Relaxed surfaces of CB5N4 (Pmma)

Miller indices refer to the conventional cell with roughly a = 2.5 Å, b = 2.5 Å, c = 18.8 Å. A slab's termination, or an adsorbate's site, needn't be the most stable one. Unless it was free, the lattice is the bulk crystal's, which may come from another functional.

A (011) slab (50 B, 10 C and 40 N atoms), relaxed in r2SCAN:
100
Lattice="2.5335 0 0 0 18.8927 0 0 0 25.3906" pbc="T T F"
N 1.9 8.09 6.573
B 0.633 17.574 6.703
N 1.9 16.841 6.755
B 0.633 7.46 6.887
N 1.9 4.474 7.072
C 0.633 0.171 7.162
N 1.9 13.177 7.21
B 0.633 13.883 7.327
B 0.633 3.837 7.382
C 1.9 0.783 7.52
B 1.9 9.183 7.627
B 0.633 10.313 7.824
N 0.633 6.487 8.044
B 1.9 16.006 8.004
B 1.9 5.597 8.138
N 0.633 15.12 8.175
N 0.633 2.856 8.52
B 1.9 12.393 8.534
B 1.9 1.962 8.594
N 0.633 11.486 8.679
N 1.9 8.472 9.118
B 0.633 7.56 9.237
N 1.9 17.065 9.256
B 0.633 17.883 9.334
N 1.9 4.862 9.576
B 0.633 14.371 9.612
B 0.633 3.951 9.705
N 1.9 13.461 9.725
C 1.9 1.083 10.079
B 0.633 10.78 10.122
C 0.633 0.27 10.191
B 1.9 9.496 10.273
N 0.633 6.822 10.601
B 1.9 5.911 10.716
B 1.9 16.321 10.668
N 0.633 15.424 10.754
N 0.633 3.212 11.072
B 1.9 12.745 11.112
B 1.9 2.31 11.186
N 0.633 11.835 11.229
N 1.9 8.787 11.64
B 0.633 18.294 11.677
B 0.633 7.878 11.752
N 1.9 17.386 11.792
N 1.9 5.19 12.1
B 0.633 4.278 12.213
B 0.633 14.702 12.15
N 1.9 13.8 12.259
C 1.9 1.431 12.635
B 0.633 11.117 12.611
C 0.633 0.627 12.756
B 1.9 9.834 12.779
N 0.633 7.151 13.132
B 1.9 6.249 13.24
B 1.9 16.673 13.178
N 0.633 15.761 13.29
N 0.633 3.565 13.599
B 1.9 13.073 13.638
B 1.9 2.657 13.713
N 0.633 12.164 13.751
N 1.9 9.116 14.162
B 0.633 18.641 14.204
B 0.633 8.207 14.279
N 1.9 17.74 14.319
N 1.9 5.527 14.637
B 0.633 4.631 14.723
B 0.633 15.041 14.675
N 1.9 14.129 14.79
B 0.633 11.455 15.118
C 1.9 1.788 15.199
C 0.633 0.975 15.312
B 1.9 10.171 15.269
N 0.633 7.491 15.666
B 1.9 17.001 15.686
B 1.9 6.58 15.779
N 0.633 16.089 15.815
B 1.9 3.068 16.056
N 0.633 3.887 16.134
B 1.9 13.391 16.154
N 0.633 12.479 16.272
N 1.9 9.465 16.712
B 0.633 0.096 16.797
B 0.633 8.558 16.856
N 1.9 18.095 16.871
N 1.9 5.831 17.216
N 1.9 14.465 17.346
B 0.633 15.354 17.253
B 0.633 4.945 17.387
B 1.9 10.638 17.566
B 0.633 11.768 17.763
C 0.633 1.276 17.87
B 1.9 17.114 18.009
B 1.9 7.068 18.064
C 1.9 1.888 18.229
N 0.633 7.774 18.181
N 0.633 16.477 18.318
B 1.9 13.491 18.503
N 0.633 4.11 18.635
B 1.9 3.378 18.687
N 0.633 12.861 18.818

A (013) slab (50 B, 10 C and 40 N atoms), relaxed in r2SCAN:
100
Lattice="2.5335 0 0 0 20.2185 0 0 0 24.8384" pbc="T T F"
N 0.633 7.142 6.407
N 1.9 18.743 6.414
B 0.633 19.497 6.477
B 0.633 8.627 6.579
N 1.9 9.343 6.716
B 1.9 17.312 6.675
C 0.633 0.795 6.809
B 1.9 6.625 6.898
C 1.9 1.489 6.986
N 0.633 16.627 6.972
B 1.9 2.994 7.487
B 0.633 11.686 7.538
B 1.9 10.535 7.605
N 0.633 3.673 7.731
N 0.633 13.097 8.001
N 1.9 5.854 8.215
B 1.9 13.824 8.163
B 0.633 16.032 8.348
B 0.633 4.987 8.497
N 1.9 15.19 8.736
N 0.633 8.004 8.93
B 1.9 7.237 9.113
B 1.9 18.159 9.213
N 1.9 10.193 9.295
N 0.633 17.367 9.342
N 1.9 19.561 9.439
B 0.633 0.113 9.494
B 0.633 9.318 9.547
B 0.633 12.638 9.922
C 1.9 2.286 10.016
C 0.633 1.537 10.057
N 0.633 4.613 10.163
B 1.9 11.452 10.18
B 1.9 14.818 10.365
B 1.9 3.768 10.502
N 1.9 6.757 10.717
N 0.633 13.978 10.652
B 0.633 5.923 10.941
B 0.633 16.951 10.923
N 0.633 8.955 11.24
N 1.9 16.122 11.202
B 1.9 8.117 11.435
B 1.9 19.09 11.65
N 1.9 11.105 11.746
N 0.633 18.292 11.717
B 0.633 1.06 11.935
B 0.633 10.256 12.043
N 1.9 0.218 12.191
C 1.9 3.276 12.246
B 0.633 13.575 12.23
C 0.633 2.494 12.592
N 0.633 5.552 12.647
B 1.9 12.414 12.608
B 1.9 15.733 12.796
B 1.9 4.71 12.903
N 1.9 7.697 13.122
N 0.633 14.884 13.093
B 0.633 6.899 13.189
B 0.633 17.872 13.403
N 0.633 9.867 13.637
N 1.9 17.034 13.598
B 1.9 9.037 13.915
B 1.9 20.066 13.898
N 0.633 19.232 14.121
N 1.9 12.01 14.186
B 0.633 2.002 14.336
B 0.633 11.171 14.474
N 1.9 1.157 14.676
B 0.633 14.536 14.659
C 0.633 3.484 14.822
C 1.9 4.233 14.781
B 1.9 13.351 14.917
B 1.9 5.657 15.344
B 1.9 16.671 15.292
N 0.633 6.428 15.399
N 1.9 8.622 15.497
N 0.633 15.796 15.543
B 0.633 7.83 15.626
B 0.633 18.752 15.725
N 1.9 17.985 15.908
N 0.633 10.799 16.102
B 1.9 0.783 16.341
B 1.9 9.957 16.491
N 0.633 20.135 16.624
B 0.633 12.164 16.675
N 1.9 12.892 16.837
N 1.9 2.097 17.108
B 0.633 15.454 17.234
B 1.9 14.303 17.3
B 0.633 2.776 17.352
C 0.633 4.281 17.853
N 1.9 9.362 17.867
B 0.633 19.363 17.94
C 1.9 4.975 18.03
N 0.633 16.646 18.122
B 0.633 8.677 18.164
B 1.9 17.362 18.259
B 1.9 6.492 18.361
N 0.633 7.246 18.425
N 1.9 18.847 18.431

A (010) slab (40 B, 8 C and 32 N atoms), relaxed in r2SCAN with the first 40 atoms held:
80
Lattice="2.5335 0 0 0 18.7204 0 0 0 22.0906" pbc="T T F"
C 0.633 0.405 9.136
B 1.9 3.289 9.136
N 0.633 4.201 9.136
B 1.9 6.904 9.136
N 0.633 7.828 9.136
N 1.9 10.893 9.136
B 0.633 11.816 9.136
N 1.9 14.519 9.136
B 0.633 15.431 9.136
C 1.9 18.316 9.136
B 0.633 1.495 10.409
N 1.9 2.389 10.409
B 0.633 5.097 10.409
N 1.9 6.011 10.409
B 0.633 8.699 10.409
B 1.9 10.022 10.409
N 0.633 12.71 10.409
B 1.9 13.623 10.409
N 0.633 16.331 10.409
B 1.9 17.226 10.409
C 0.633 0.405 11.682
B 1.9 3.289 11.682
N 0.633 4.201 11.682
B 1.9 6.904 11.682
N 0.633 7.828 11.682
N 1.9 10.893 11.682
B 0.633 11.816 11.682
N 1.9 14.519 11.682
B 0.633 15.431 11.682
C 1.9 18.316 11.682
B 0.633 1.495 12.955
N 1.9 2.389 12.955
B 0.633 5.097 12.955
N 1.9 6.011 12.955
B 0.633 8.699 12.955
B 1.9 10.022 12.955
N 0.633 12.71 12.955
B 1.9 13.623 12.955
N 0.633 16.331 12.955
B 1.9 17.226 12.955
N 0.633 4.136 6.593
N 0.633 7.773 6.584
N 1.9 10.947 6.584
N 1.9 14.585 6.593
C 0.633 0.307 6.652
C 1.9 18.413 6.652
B 1.9 3.469 6.806
B 1.9 7.119 6.804
B 0.633 11.601 6.804
B 0.633 15.251 6.806
B 0.633 1.471 7.841
N 1.9 2.343 7.807
B 0.633 5.114 7.8
N 1.9 5.996 7.825
B 0.633 8.691 7.795
B 1.9 10.029 7.795
N 0.633 12.725 7.825
B 1.9 13.606 7.8
N 0.633 16.377 7.807
B 1.9 17.249 7.841
C 0.633 0.398 14.308
B 1.9 3.281 14.279
N 0.633 4.173 14.259
B 1.9 6.867 14.289
N 0.633 7.763 14.265
N 1.9 10.958 14.265
B 0.633 11.853 14.289
N 1.9 14.547 14.259
B 0.633 15.439 14.279
C 1.9 18.322 14.308
B 0.633 1.653 15.281
B 0.633 5.253 15.296
B 0.633 8.834 15.263
B 1.9 9.887 15.263
B 1.9 13.468 15.296
B 1.9 17.068 15.281
N 1.9 2.329 15.487
N 1.9 5.927 15.511
N 0.633 12.793 15.511
N 0.633 16.391 15.487

A (012) slab (50 B, 10 C and 40 N atoms), relaxed in r2SCAN with the first 40 atoms held:
100
Lattice="2.5335 0 0 0 19.4005 0 0 0 26.1899" pbc="T T F"
B 1.9 3.113 10.719
B 1.9 17.563 10.746
B 0.633 12.009 10.937
N 0.633 16.683 10.985
N 1.9 6.059 11.237
B 1.9 10.732 11.285
B 0.633 0.228 11.503
B 0.633 5.179 11.476
B 1.9 14.075 11.695
N 1.9 18.766 11.738
N 0.633 13.184 11.937
N 0.633 8.139 11.99
C 1.9 2.395 12.233
B 1.9 7.257 12.23
C 0.633 1.614 12.446
B 0.633 16.153 12.449
N 1.9 10.226 12.742
N 1.9 15.271 12.689
N 0.633 4.644 12.941
B 0.633 9.335 12.984
B 1.9 3.781 13.175
B 1.9 18.231 13.203
B 0.633 12.677 13.394
N 0.633 17.351 13.442
N 1.9 6.727 13.693
B 1.9 11.401 13.741
B 0.633 5.847 13.933
B 0.633 0.896 13.96
N 1.9 0.033 14.195
B 1.9 14.743 14.151
N 0.633 8.807 14.447
N 0.633 13.852 14.394
C 1.9 3.063 14.69
B 1.9 7.925 14.687
C 0.633 2.282 14.902
B 0.633 16.821 14.905
N 1.9 15.939 15.145
N 1.9 10.894 15.198
N 0.633 5.312 15.397
B 0.633 10.003 15.441
C 0.633 0.604 6.699
B 0.633 18.439 6.655
C 1.9 1.302 6.859
N 1.9 17.718 6.851
B 1.9 2.801 7.371
N 0.633 3.473 7.641
N 1.9 8.847 7.828
N 1.9 14.027 7.759
B 0.633 14.742 7.775
B 1.9 16.959 8.14
B 0.633 8.256 8.23
B 0.633 4.76 8.373
N 0.633 16.093 8.43
N 1.9 5.417 8.679
B 1.9 10.068 8.721
B 0.633 11.218 8.762
B 1.9 13.396 9.16
B 0.633 18.97 9.247
N 1.9 18.156 9.278
N 0.633 12.517 9.423
N 0.633 7.45 9.502
B 1.9 6.542 9.684
C 0.633 0.965 9.883
C 1.9 1.707 9.973
B 0.633 15.498 9.976
N 1.9 14.61 10.21
N 1.9 9.562 10.293
B 0.633 8.662 10.52
N 0.633 3.891 10.651
B 1.9 4.412 15.528
B 1.9 18.87 15.646
B 0.633 13.297 15.859
N 0.633 17.994 15.902
N 1.9 7.362 16.223
B 1.9 12.1 16.172
B 0.633 6.494 16.369
B 0.633 1.528 16.517
B 1.9 15.373 16.593
N 1.9 0.674 16.682
N 0.633 14.497 16.838
B 1.9 8.7 16.925
N 0.633 9.448 16.903
C 0.633 2.867 17.246
C 1.9 3.609 17.337
B 0.633 17.45 17.429
N 1.9 16.59 17.642
N 1.9 11.485 17.801
B 1.9 5.002 17.87
N 0.633 5.805 17.988
B 0.633 10.618 18.047
B 1.9 19.276 17.952
B 1.9 12.823 18.347
B 0.633 13.975 18.375
N 0.633 18.701 18.356
B 1.9 15.769 18.914
B 0.633 6.959 18.97
N 1.9 7.541 19.339
N 0.633 9.76 19.317
N 0.633 15.186 19.31
B 1.9 9.064 19.407

A (103) slab (50 B, 10 C and 40 N atoms), relaxed in r2SCAN:
100
Lattice="2.5459 0 0 0 20.2045 0 0 0 25.2307" pbc="T T F"
B 1.273 11.633 6.822
N 1.273 10.136 6.936
N 1.273 19.676 6.852
N 0 12.324 6.988
B 0 9.455 7.208
B 0 0.009 7.3
N 0 4.951 7.418
B 1.273 18.269 7.425
B 1.273 5.673 7.51
C 0 17.437 7.516
B 0 3.521 7.771
N 1.273 2.837 8
B 1.273 7.299 7.996
N 0 8.217 8.028
C 0 16.121 8.14
B 1.273 15.294 8.195
B 0 13.066 8.347
N 0 0.726 8.637
N 1.273 13.88 8.684
B 1.273 1.609 8.876
B 1.273 10.964 9.347
N 1.273 18.736 9.29
N 0 11.729 9.367
B 0 19.589 9.539
B 0 8.752 9.578
C 0 16.456 9.81
N 1.273 9.611 9.875
B 1.273 6.688 10.064
B 1.273 17.453 10.106
N 0 4.262 10.273
B 1.273 4.99 10.272
B 1.273 14.278 10.344
N 0 7.506 10.421
N 1.273 2.012 10.514
C 0 15.214 10.658
B 0 2.861 10.819
B 0 12.163 10.977
N 0 20.032 11.06
N 1.273 12.973 11.203
B 1.273 0.692 11.353
B 1.273 9.982 11.513
N 1.273 17.852 11.63
N 0 10.828 11.781
B 0 18.708 11.903
B 0 7.844 11.956
C 0 15.567 12.158
N 1.273 8.684 12.306
N 0 3.195 12.509
B 1.273 5.717 12.498
B 1.273 16.534 12.481
B 1.273 4.004 12.733
N 0 6.526 12.722
B 1.273 13.391 12.75
N 1.273 1.037 12.925
C 0 14.358 13.073
B 0 1.877 13.275
B 0 11.218 13.328
N 0 19.097 13.45
N 1.273 12.073 13.6
B 1.273 19.943 13.718
B 1.273 9.029 13.878
N 1.273 16.952 14.027
N 0 9.893 14.17
B 0 17.763 14.253
B 0 6.86 14.412
C 0 14.711 14.573
N 1.273 7.709 14.717
N 0 2.215 14.81
B 1.273 15.647 14.887
B 1.273 4.731 14.959
N 0 5.459 14.958
B 1.273 12.472 15.125
B 1.273 3.033 15.167
N 1.273 0.11 15.355
C 0 13.469 15.421
B 0 0.969 15.653
B 0 10.337 15.692
N 1.273 11.19 15.941
N 0 18.196 15.863
B 1.273 18.962 15.884
B 1.273 8.112 16.354
N 1.273 16.046 16.547
N 0 8.995 16.594
B 0 16.86 16.884
B 1.273 14.631 17.036
C 0 13.805 17.091
N 0 1.504 17.202
B 1.273 2.422 17.235
N 1.273 6.884 17.231
B 0 6.2 17.459
B 1.273 4.048 17.721
C 0 12.489 17.715
N 0 4.77 17.813
B 1.273 11.656 17.805
B 0 9.712 17.93
B 0 0.266 18.023
N 0 17.601 18.243
N 1.273 19.789 18.295
N 1.273 10.25 18.378
B 1.273 18.293 18.408

A (1 1 10) slab (80 B, 16 C and 64 N atoms), relaxed in r2SCAN:
160
Lattice="3.5917 0 0 -0.0877 25.9413 0 0 0 22.5195" pbc="T T F"
N 1.301 4.127 6.648
N 1.326 1.578 6.672
N 0.492 13.304 6.724
N 0.486 15.862 6.702
N 1.243 22.428 6.714
N 1.244 24.977 6.689
N 0.484 8.207 6.831
N 0.493 10.755 6.78
C 1.137 19.77 6.762
B 0.667 0.307 6.896
B 0.662 2.836 6.896
B 0.638 5.365 6.87
B 1.147 14.571 6.937
B 1.129 17.088 6.934
C 0.509 18.569 6.924
B 0.542 21.186 6.927
B 0.583 23.71 6.918
B 1.19 6.957 7.005
B 1.15 9.491 7.025
B 1.155 12.035 6.971
B 2.275 4.132 7.831
N 3.163 0.323 7.927
B 2.287 1.594 7.901
N 3.147 2.878 7.913
B 3.103 15.877 7.943
B 2.205 24.991 7.917
B 3.125 10.778 8.009
N 2.252 12.052 8
B 3.123 13.327 7.962
N 2.246 14.607 7.959
C 3.054 18.498 7.956
B 2.216 19.866 8.006
N 3.078 21.16 7.993
B 2.205 22.439 7.952
N 3.08 23.715 7.95
N 2.233 6.941 8.126
B 3.124 8.224 8.065
N 2.25 9.5 8.058
C 2.231 17.265 8.065
B 3.073 5.645 8.207
B 0.492 0.345 9.248
N 1.379 1.622 9.228
B 0.488 2.899 9.222
N 1.307 25.01 9.246
N 0.438 10.801 9.339
B 1.332 12.081 9.328
N 0.436 13.352 9.282
B 1.329 14.62 9.283
C 1.313 17.232 9.302
N 1.311 19.895 9.312
B 0.421 21.174 9.312
N 1.313 22.456 9.275
B 0.417 23.734 9.273
N 0.448 5.689 9.438
B 1.331 6.986 9.429
N 0.437 8.252 9.394
B 1.333 9.533 9.383
C 0.435 16.011 9.37
B 0.44 18.608 9.372
B 1.368 4.439 9.464
N 3.184 0.371 10.511
B 2.259 1.609 10.489
B 3.138 13.373 10.55
B 2.217 22.475 10.548
N 3.109 23.754 10.529
B 2.209 25.03 10.518
N 2.243 9.554 10.645
B 3.139 10.836 10.615
N 2.24 12.106 10.582
C 3.135 15.974 10.584
N 3.122 18.645 10.624
B 2.225 19.913 10.59
N 3.116 21.201 10.57
N 2.259 4.445 10.722
B 3.149 5.721 10.718
N 2.247 7 10.691
B 3.141 8.282 10.667
C 2.238 14.776 10.656
B 2.237 17.358 10.664
B 3.142 3.163 10.756
B 0.52 0.401 11.764
N 1.327 22.505 11.829
B 0.426 23.784 11.802
N 1.315 25.061 11.797
N 0.458 8.305 11.95
B 1.349 9.592 11.929
N 0.452 10.86 11.896
B 1.337 12.147 11.855
C 0.439 13.532 11.935
C 1.337 14.729 11.864
N 1.334 17.399 11.938
B 0.435 18.669 11.904
N 1.331 19.952 11.875
B 0.433 21.223 11.852
B 1.403 1.955 12.031
N 0.478 3.193 12.009
B 1.365 4.475 12.002
N 0.465 5.752 11.99
B 1.357 7.03 11.972
B 0.436 16.132 11.97
B 3.134 10.897 13.148
C 3.139 13.495 13.149
B 2.241 19.972 13.136
N 3.137 21.253 13.125
B 2.243 22.519 13.09
N 3.126 23.816 13.082
B 2.206 25.066 13.055
B 3.157 5.771 13.246
N 2.262 7.05 13.245
B 3.153 8.331 13.208
N 2.263 9.61 13.208
C 2.261 12.273 13.218
B 2.245 14.886 13.237
N 3.138 16.154 13.237
B 2.242 17.424 13.191
N 3.136 18.704 13.181
B 3.174 0.665 13.297
N 2.283 1.942 13.291
B 3.169 3.219 13.271
N 2.267 4.496 13.273
B 0.501 23.86 14.312
N 1.341 22.564 14.393
N 0.497 8.345 14.527
B 1.358 9.639 14.513
C 1.343 12.24 14.455
N 1.322 17.453 14.519
B 0.449 18.727 14.51
N 1.324 20.006 14.462
B 0.45 21.282 14.454
N 0.515 0.686 14.607
B 1.375 1.97 14.619
N 0.499 3.241 14.592
B 1.369 4.514 14.602
N 0.494 5.791 14.569
B 1.369 7.067 14.568
C 0.52 11.007 14.563
B 0.471 13.628 14.576
N 1.328 14.898 14.561
B 0.451 16.178 14.557
B 1.299 25.373 14.689
B 2.419 17.471 15.549
B 2.424 20.015 15.495
B 2.385 22.548 15.515
B 3 0.729 15.623
B 2.995 3.257 15.624
B 2.991 5.796 15.602
B 3.032 8.319 15.593
C 3.065 10.936 15.595
B 2.445 12.417 15.585
B 2.427 14.934 15.582
B 2.937 24.14 15.649
N 3.081 18.75 15.74
N 3.091 21.298 15.688
N 2.336 1.986 15.847
N 2.33 4.529 15.831
N 2.331 7.077 15.806
C 2.437 9.735 15.758
N 3.088 13.643 15.818
N 3.082 16.202 15.795
N 2.273 25.378 15.872

A (101) slab (50 B, 10 C and 40 N atoms), relaxed in r2SCAN with the first 36 atoms held:
100
Lattice="2.5459 0 0 0 18.8911 0 0 0 25.3583" pbc="T T F"
N 1.273 1.773 10.622
B 0 11.285 10.631
B 0 2.665 10.743
N 1.273 12.17 10.751
N 1.273 5.362 11.108
B 0 14.867 11.116
B 0 6.247 11.228
N 1.273 15.759 11.237
B 1.273 9.337 11.646
C 0 18.528 11.611
B 1.273 0.717 11.757
N 0 10.2 11.762
N 0 3.399 12.12
B 1.273 12.906 12.129
B 1.273 4.287 12.241
N 0 13.793 12.249
N 0 6.993 12.607
B 1.273 16.476 12.612
B 1.273 7.856 12.724
C 0 17.556 12.758
N 1.273 1.433 13.133
B 0 10.945 13.142
B 0 2.325 13.253
N 1.273 11.83 13.261
N 1.273 5.022 13.618
B 0 14.527 13.626
B 0 5.908 13.738
N 1.273 15.419 13.747
C 0 18.188 14.122
B 1.273 8.997 14.156
B 1.273 0.377 14.268
N 0 9.86 14.273
N 0 3.059 14.631
B 1.273 12.566 14.639
B 1.273 3.947 14.751
N 0 13.453 14.759
B 1.273 9.924 6.662
C 0 0.414 6.758
N 0 10.654 6.803
B 1.273 1.148 6.94
N 0 4.131 7.092
B 1.273 8.258 7.118
N 0 14.404 7.222
B 1.273 13.707 7.334
B 1.273 4.762 7.4
N 0 7.65 7.52
C 0 18.076 7.547
B 1.273 17.307 7.81
B 0 11.557 7.999
N 1.273 2.133 8.073
B 0 3.008 8.165
N 1.273 12.445 8.164
B 0 15.231 8.535
N 1.273 5.724 8.557
B 0 6.62 8.625
N 1.273 16.118 8.69
B 1.273 1.019 9.248
C 0 18.865 9.152
N 0 10.502 9.287
B 1.273 9.679 9.41
N 0 3.732 9.606
B 1.273 13.234 9.605
B 1.273 4.629 9.729
N 0 14.137 9.723
N 0 7.33 10.091
B 1.273 16.828 10.132
B 1.273 8.186 10.206
C 0 17.868 10.252
N 0 6.646 15.112
B 1.273 16.16 15.107
B 1.273 7.54 15.208
C 0 17.187 15.222
B 0 10.622 15.646
N 1.273 1.079 15.655
B 0 1.973 15.76
N 1.273 11.513 15.779
N 1.273 4.678 16.137
B 0 14.218 16.136
B 0 5.553 16.187
N 1.273 15.105 16.236
C 0 17.818 16.645
B 1.273 8.657 16.738
N 0 9.522 16.809
B 1.273 18.867 16.819
N 0 2.727 17.22
B 1.273 12.25 17.23
N 0 13.124 17.332
B 1.273 3.589 17.354
B 1.273 7.218 17.529
C 0 16.741 17.567
N 0 6.413 17.689
B 1.273 15.901 17.823
B 0 1.451 18.049
B 0 10.486 17.969
N 1.273 0.768 18.162
N 1.273 11.103 18.289
B 0 5.145 18.513
B 0 14.104 18.491
N 1.273 4.469 18.647
N 1.273 14.725 18.798

A (102) slab (50 B, 10 C and 40 N atoms), relaxed in r2SCAN:
100
Lattice="2.5459 0 0 0 19.394 0 0 0 25.3818" pbc="T T F"
N 1.273 1.802 6.494
N 0 7.367 6.793
B 0 2.376 6.893
B 0 5.916 7.086
B 1.273 0.463 7.201
B 1.273 7.975 7.192
B 1.273 13.288 7.217
N 1.273 5.241 7.336
N 0 13.989 7.323
C 0 19.041 7.379
N 1.273 11.817 7.476
B 0 11.17 7.814
C 0 17.796 8.128
N 0 3.203 8.162
B 1.273 4.098 8.328
B 1.273 16.984 8.266
B 1.273 9.106 8.551
B 0 14.797 8.631
N 0 10.022 8.754
N 1.273 15.632 8.904
N 1.273 1.095 9.021
B 0 1.964 9.188
N 0 6.808 9.468
B 1.273 7.533 9.522
B 1.273 12.773 9.81
N 0 13.54 9.757
C 0 18.286 9.763
N 1.273 4.63 9.907
B 1.273 19.3 9.961
B 0 5.495 10.158
B 0 10.59 10.244
N 1.273 11.479 10.486
B 1.273 16.175 10.498
N 0 2.542 10.667
C 0 17.138 10.726
B 1.273 3.425 10.87
B 1.273 8.555 11.034
N 0 9.412 11.23
B 0 14.132 11.322
N 1.273 0.45 11.441
N 1.273 14.96 11.471
B 0 1.323 11.632
N 0 6.031 11.727
B 1.273 6.879 11.936
B 1.273 12.02 12.06
N 0 12.889 12.25
C 0 17.635 12.182
N 1.273 3.948 12.4
B 1.273 18.625 12.413
B 0 4.819 12.65
B 0 9.942 12.732
N 1.273 10.813 12.982
B 1.273 15.529 12.968
N 0 1.871 13.132
C 0 16.52 13.2
B 1.273 2.741 13.322
B 1.273 7.882 13.446
N 0 8.729 13.655
B 0 13.438 13.75
N 1.273 14.311 13.941
N 1.273 19.195 13.911
B 0 0.629 14.06
N 0 5.348 14.151
B 1.273 6.206 14.348
B 1.273 11.336 14.512
N 0 12.218 14.715
C 0 17.016 14.656
N 1.273 3.282 14.896
B 1.273 17.979 14.884
B 0 4.17 15.138
B 0 9.265 15.223
B 1.273 14.855 15.421
N 1.273 10.131 15.475
N 0 1.22 15.625
B 1.273 1.988 15.572
C 0 15.868 15.618
B 1.273 7.227 15.86
N 0 7.953 15.914
B 0 12.797 16.194
N 1.273 13.665 16.361
N 1.273 18.522 16.478
N 0 4.739 16.628
B 1.273 5.654 16.83
B 0 19.357 16.751
B 1.273 10.662 17.054
B 1.273 17.17 17.116
N 0 11.558 17.22
C 0 16.359 17.254
B 0 3.591 17.568
N 1.273 2.943 17.906
N 1.273 9.519 18.046
C 0 15.113 18.003
N 0 0.772 18.059
B 1.273 1.472 18.165
B 1.273 6.786 18.189
B 1.273 14.298 18.18
B 0 8.844 18.296
B 0 12.384 18.489
N 0 7.393 18.589
N 1.273 12.959 18.888
